Relaxed surfaces of CdIn2Te4 (P-42m)

Miller indices refer to the conventional cell with roughly a = 6.2 Å, c = 6.2 Å. A slab's termination, or an adsorbate's site, needn't be the most stable one. Unless it was free, the lattice is the bulk crystal's, which may come from another functional.

A (101) slab (8 Cd, 16 In and 32 Te atoms), relaxed in r2SCAN+rVV10:
56
Lattice="6.2425 0 0 0 17.802 0 0 0 32.2021" pbc="T T F"
Te 1.855 0.385 7.116
Te 1.55 13.372 7.062
In 2.677 15.732 7.812
Te 4.739 6.782 8.772
Te 4.475 2.406 9.138
Cd 0.058 0.201 9.214
Te 4.51 11.226 9.181
In 0.031 13.423 9.358
Te 4.674 15.716 9.766
In 5.906 4.661 9.914
Cd 5.931 8.934 9.911
In 3.131 2.323 11.618
Te 1.845 4.857 11.611
In 3.153 11.341 11.637
Te 1.706 13.718 11.628
Te 1.643 17.784 11.627
Te 1.809 8.852 11.675
Te 4.611 6.899 13.614
Te 4.519 15.812 13.693
In 0.016 0.212 13.888
Cd 0.101 4.667 13.862
In 0.078 9.121 13.89
Cd 0.013 13.59 13.876
Te 4.57 2.462 14.042
Te 4.574 11.318 14.071
In 3.183 6.916 16.049
Te 1.763 0.469 16.086
Te 1.763 4.489 16.116
Te 1.765 9.344 16.108
Te 1.765 13.415 16.094
In 3.183 15.843 16.153
Te 4.574 11.442 18.131
Te 4.57 2.496 18.16
Cd 0.101 0.291 18.34
In 0.016 4.746 18.314
Cd 0.013 9.169 18.326
In 0.078 13.639 18.312
Te 4.519 6.948 18.509
Te 4.611 15.861 18.588
Te 1.809 13.908 20.527
Te 1.845 0.101 20.591
In 3.131 2.634 20.585
Te 1.643 4.976 20.575
Te 1.706 9.042 20.574
In 3.153 11.418 20.565
In 5.906 0.296 22.288
Cd 5.931 13.826 22.292
Te 4.674 7.044 22.436
In 0.031 9.337 22.844
Cd 0.058 4.757 22.988
Te 4.51 11.534 23.021
Te 4.475 2.551 23.064
Te 4.739 15.978 23.43
In 2.677 7.028 24.39
Te 1.855 4.573 25.086
Te 1.55 9.387 25.14

A (110) slab (8 Cd, 16 In and 32 Te atoms), relaxed in r2SCAN+rVV10:
56
Lattice="6.345 0 0 0 17.6565 0 0 0 32.0365" pbc="T T F"
Te 4.979 2.532 7.158
Te 4.979 15.125 7.158
Cd 5.859 0 7.655
Te 1.678 8.828 8.821
Te 1.396 4.428 9.039
Te 1.396 13.229 9.039
In 3.249 2.226 9.234
In 3.249 15.43 9.234
Te 1.575 0 9.623
In 2.835 6.614 9.918
In 2.835 11.042 9.918
Cd 0.022 4.343 11.531
Cd 0.022 13.314 11.531
Te 4.872 1.996 11.577
Te 4.989 6.853 11.631
Te 4.989 10.804 11.631
Te 4.872 15.66 11.577
Te 1.525 8.828 13.519
Te 1.44 0 13.622
In 3.191 2.196 13.787
In 3.191 15.461 13.787
In 3.243 6.611 13.858
In 3.243 11.046 13.858
Te 1.476 4.431 13.98
Te 1.476 13.226 13.98
Te 4.947 2.423 15.987
Te 4.947 6.405 16.049
Cd 0.058 8.828 15.961
Te 4.947 11.252 16.049
Te 4.947 15.233 15.987
Cd 0.058 0 16.075
Te 1.476 4.397 18.057
Te 1.476 13.259 18.057
In 3.243 2.218 18.179
In 3.191 6.632 18.25
In 3.191 11.024 18.25
In 3.243 15.439 18.179
Te 1.44 8.828 18.415
Te 1.525 0 18.517
Te 4.989 1.976 20.405
Te 4.989 15.681 20.405
Cd 0.022 4.485 20.505
Te 4.872 6.832 20.46
Te 4.872 10.825 20.46
Cd 0.022 13.171 20.505
In 2.835 2.214 22.119
In 2.835 15.442 22.119
Te 1.575 8.828 22.413
In 3.249 6.602 22.803
In 3.249 11.054 22.803
Te 1.396 4.4 22.997
Te 1.396 13.256 22.997
Te 1.678 0 23.216
Cd 5.859 8.828 24.382
Te 4.979 6.296 24.878
Te 4.979 11.36 24.878

A (001) slab (4 Cd, 8 In and 16 Te atoms), relaxed in r2SCAN+rVV10:
28
Lattice="6.2425 0 0 0 12.485 0 0 0 27.07" pbc="T T F"
Te 1.576 4.68 8.528
Te 4.667 7.805 8.528
Cd 0 0 8.57
Te 4.355 1.867 8.621
Te 1.888 10.618 8.621
In 3.121 6.243 10.231
In 6.239 3.364 10.324
In 0.003 9.121 10.324
In 3.121 0 10.429
Te 1.6 1.712 12.019
Te 4.643 10.773 12.019
Te 4.454 4.554 12.104
Te 1.788 7.931 12.104
Cd 0 6.243 13.454
Cd 0 0 13.616
Te 4.454 1.689 14.966
Te 1.788 10.796 14.966
Te 1.6 4.531 15.051
Te 4.643 7.954 15.051
In 3.121 6.243 16.641
In 6.239 2.878 16.746
In 0.003 9.607 16.746
In 3.121 0 16.839
Te 4.355 4.375 18.449
Te 1.888 8.11 18.449
Te 1.576 1.563 18.542
Cd 0 6.243 18.5
Te 4.667 10.922 18.542

A (100) slab (6 Cd, 12 In and 24 Te atoms), relaxed in r2SCAN+rVV10:
42
Lattice="8.901 0 0 0.145 8.8998 0 0 0 33.1075" pbc="T T F"
In 2.261 2.225 6.59
Te 4.612 2.104 8.526
Te 8.812 2.346 8.526
Te 0.945 6.68 8.619
Te 3.723 6.67 8.619
Cd 0.113 0.155 10.232
Cd 4.41 4.295 10.232
In 4.217 0.04 10.318
In 0.306 4.41 10.318
Te 6.623 0.082 11.794
Te 6.801 4.368 11.794
Te 2.389 4.648 12.164
Te 2.279 8.702 12.164
In 6.784 6.675 13.387
In 2.261 2.225 13.535
Te 4.747 2.2 14.81
Te 8.677 2.25 14.81
Te 0.28 6.667 14.865
Te 4.388 6.683 14.865
In 4.471 0.02 16.554
Cd 8.868 0.034 16.554
Cd 4.556 4.416 16.554
In 8.953 4.43 16.554
Te 2.292 4.622 18.242
Te 2.376 8.728 18.242
Te 6.655 0.26 18.298
Te 6.769 4.19 18.298
In 6.784 6.675 19.572
In 2.261 2.225 19.72
Te 4.36 6.587 20.944
Te 0.308 6.763 20.944
Te 4.568 2.171 21.313
Te 8.856 2.279 21.313
In 8.937 4.684 22.789
In 4.632 8.666 22.789
Cd 4.68 4.56 22.875
Cd 8.889 8.789 22.875
Te 2.316 5.286 24.489
Te 2.352 8.064 24.489
Te 6.557 0.127 24.582
Te 6.867 4.322 24.582
In 6.784 6.675 26.518

A (302) slab (12 Cd, 24 In and 48 Te atoms), relaxed in r2SCAN+rVV10:
84
Lattice="12.485 0 0 0 22.7642 0 0 0 24.8198" pbc="T T F"
Te 1.847 10.429 7.467
Te 8.046 10.456 7.49
Te 10.855 21.637 7.47
In 11.662 1.863 7.841
Te 11.069 17.113 7.914
Te 4.686 17.22 7.947
Te 5.42 22.124 7.982
Te 1.526 5.65 8.323
Te 7.78 5.666 8.362
Cd 12.262 19.489 8.508
In 2.66 8.124 8.574
In 8.881 8.152 8.581
Cd 6 19.44 8.732
Te 7.388 1.031 9.016
Te 10.772 12.845 9.115
Te 4.456 12.891 9.08
Te 1.904 1.659 9.229
In 5.847 15.273 9.432
In 12.18 15.224 9.457
Cd 0.085 10.651 9.598
Cd 6.258 10.685 9.594
In 9.402 21.884 9.805
In 3.291 22.181 10.002
Te 2.033 19.641 10.157
Te 8.145 19.459 10.448
In 12.459 6.171 10.542
Te 4.631 8.509 10.501
Te 10.882 8.508 10.485
In 6.279 6.214 10.619
Te 10.763 3.927 10.893
Te 4.533 4.027 10.908
Te 8.086 15.68 11.014
Te 1.873 15.72 11.127
Cd 0.238 1.942 11.461
Cd 6.289 1.929 11.536
In 9.362 13.171 11.542
In 3.124 13.199 11.556
Te 1.667 10.891 12.003
Te 7.797 10.941 12.028
Te 10.948 22.517 12.093
In 0.231 20.315 12.239
Te 10.991 18.085 12.416
Te 4.749 22.478 12.404
In 6.473 20.248 12.581
Te 4.705 18.046 12.727
Te 1.555 6.857 12.792
Te 7.909 6.908 12.817
In 3.12 4.627 13.278
In 9.367 4.599 13.263
Cd 0.046 15.869 13.283
Cd 6.48 15.856 13.359
Te 8.116 2.078 13.693
Te 1.843 2.119 13.805
Te 10.776 13.771 13.912
Te 4.52 13.872 13.927
In 0.036 11.584 14.201
Te 4.64 9.291 14.335
Te 10.873 9.289 14.318
In 6.217 11.628 14.277
Te 1.902 21.104 14.372
Te 8.276 20.922 14.663
In 9.533 18.382 14.818
In 3.16 18.679 15.015
Cd 0.015 7.113 15.226
Cd 6.328 7.148 15.222
In 12.09 2.525 15.387
In 5.938 2.574 15.363
Te 8.146 16.14 15.591
Te 10.699 4.907 15.74
Te 4.529 4.953 15.704
Te 1.146 16.767 15.804
Cd 12.242 21.123 16.088
In 2.638 9.647 16.239
In 8.903 9.675 16.246
Cd 6.019 21.074 16.312
Te 1.537 12.132 16.458
Te 7.769 12.149 16.497
Te 11.663 18.439 16.837
Te 10.929 0.579 16.872
Te 4.826 0.686 16.906
In 5.419 15.935 16.979
Te 1.804 7.342 17.329
Te 4.612 18.926 17.35
Te 8.09 7.37 17.353

A (212) slab (5 Cd, 10 In and 20 Te atoms), relaxed in r2SCAN+rVV10 with the first 14 atoms held:
35
Lattice="8.901 0 0 -4.378 13.2543 0 0 0 24.5859" pbc="T T F"
Te -0.029 8.002 10.647
Te 4.842 7.995 10.626
In 2.406 6.675 11.108
Te -2 11.908 11.382
Te 2.435 12.05 11.779
In 0.217 10.362 12.156
Cd 4.668 10.362 12.156
Te -0.029 2.122 12.743
Te 4.842 2.114 12.722
In 2.406 0.795 13.204
Te 6.901 6.028 13.477
Te 2.435 6.169 13.875
In 0.217 4.482 14.252
Cd 4.668 4.482 14.252
Te -2.125 10.16 6.834
Te 2.355 10.601 7.24
Te 4.442 0.872 8.346
Cd 0.042 9.522 8.327
In 4.659 9.587 8.353
Te 0.455 0.551 8.633
In 2.44 12.942 8.966
Te 2.412 4.566 9.312
Cd 0.091 2.951 9.91
In 4.705 3.035 10.013
Te 6.877 4.753 10.194
Te 0.52 9.62 14.932
Te 4.451 9.545 14.968
In -1.935 8.264 15.112
In 4.862 12.2 15.62
Cd 0.293 12.255 15.702
Te 2.488 0.653 16.101
In 6.915 2.642 16.764
Te 4.393 3.502 16.903
Te 0.296 4.054 17
Te 2.618 13.083 17.046

A (101) slab (4 Cd, 8 In and 16 Te atoms), relaxed in r2SCAN+rVV10 with the first 14 atoms held:
28
Lattice="6.2425 0 0 0 8.901 0 0 0 30.1767" pbc="T T F"
Te 4.526 2.378 11.64
Cd 0 0.145 11.851
In 0 4.595 11.851
Te 4.526 6.813 12.061
In 3.121 2.406 14.076
Te 1.716 4.842 14.064
Te 1.716 8.872 14.087
Te 4.526 6.901 16.09
In 0 0.217 16.301
Cd 0 4.668 16.301
Te 4.526 2.435 16.511
Te 1.716 0.464 18.514
Te 1.716 4.494 18.537
In 3.121 6.929 18.526
Te 4.612 2.304 6.656
Te 4.424 6.767 7.204
Cd 5.808 4.415 7.865
In 5.724 0.237 7.965
Te 1.737 0.37 9.572
Te 1.701 4.306 9.595
In 3.032 6.77 9.684
Te 4.684 2.498 20.368
In 6.24 4.826 20.788
Cd 0.074 0.204 20.898
Te 4.458 6.971 20.989
In 2.676 2.491 22.308
Te 1.778 0.084 23.082
Te 1.52 4.827 23.086

A (101) slab (4 Cd, 8 In and 16 Te atoms), relaxed in r2SCAN+rVV10 with the first 14 atoms held:
28
Lattice="6.2425 0 0 0 8.901 0 0 0 30.1767" pbc="T T F"
Te 4.526 2.378 11.64
Cd 0 0.145 11.851
In 0 4.595 11.851
Te 4.526 6.813 12.061
In 3.121 2.406 14.076
Te 1.716 4.842 14.064
Te 1.716 8.872 14.087
Te 4.526 6.901 16.09
In 0 0.217 16.301
Cd 0 4.668 16.301
Te 4.526 2.435 16.511
Te 1.716 0.464 18.514
Te 1.716 4.494 18.537
In 3.121 6.929 18.526
Te 4.552 2.317 6.727
Te 4.434 6.786 7.206
Cd 5.791 4.43 7.896
In 5.725 0.25 7.977
Te 1.737 0.394 9.575
Te 1.706 4.301 9.595
In 3.022 6.78 9.685
Te 4.68 2.493 20.393
In 6.241 4.817 20.796
Cd 0.076 0.208 20.905
Te 4.471 6.97 20.978
In 2.662 2.489 22.338
Te 1.795 0.058 23.072
Te 1.545 4.856 23.08

A (302) slab (6 Cd, 12 In and 24 Te atoms), relaxed in r2SCAN+rVV10 with the first 17 atoms held:
42
Lattice="6.2425 0 0 0 22.7642 0 0 0 24.593" pbc="T T F"
Te 1.716 19.607 10.287
Te 4.526 8.462 10.443
In 0 6.247 10.67
Te 4.526 4.031 10.897
Te 1.716 15.651 11.053
Cd 0 1.882 11.54
In 3.121 13.264 11.54
Te 1.716 10.877 12.027
Te 4.526 22.497 12.183
In 0 20.281 12.41
Te 4.526 18.066 12.637
Te 1.716 6.921 12.793
In 3.121 4.535 13.28
Cd 0 15.917 13.28
Te 1.716 2.148 13.767
Te 4.526 13.768 13.923
In 0 11.552 14.15
Te 1.72 10.42 7.456
Te 4.491 21.674 7.461
In 5.163 1.951 7.824
Te 4.567 17.12 7.988
Te 1.437 5.628 8.37
In 2.565 8.097 8.486
Cd 5.775 19.509 8.557
Te 4.458 12.775 9.11
Te 1.678 1.685 9.301
In 5.776 15.19 9.374
Cd 0.048 10.587 9.672
In 2.989 22.078 9.75
Te 4.637 9.246 14.296
Te 1.886 21.057 14.483
In 3.099 18.578 14.962
Cd 0.102 7.101 15.17
In 5.793 2.563 15.431
Te 4.452 4.963 15.749
Te 1.037 16.798 15.897
In 2.65 9.672 16.2
Cd 5.956 21.17 16.154
Te 1.479 12.13 16.423
Te 4.605 0.605 16.897
Te 5.294 18.471 16.916
Te 1.802 7.396 17.348
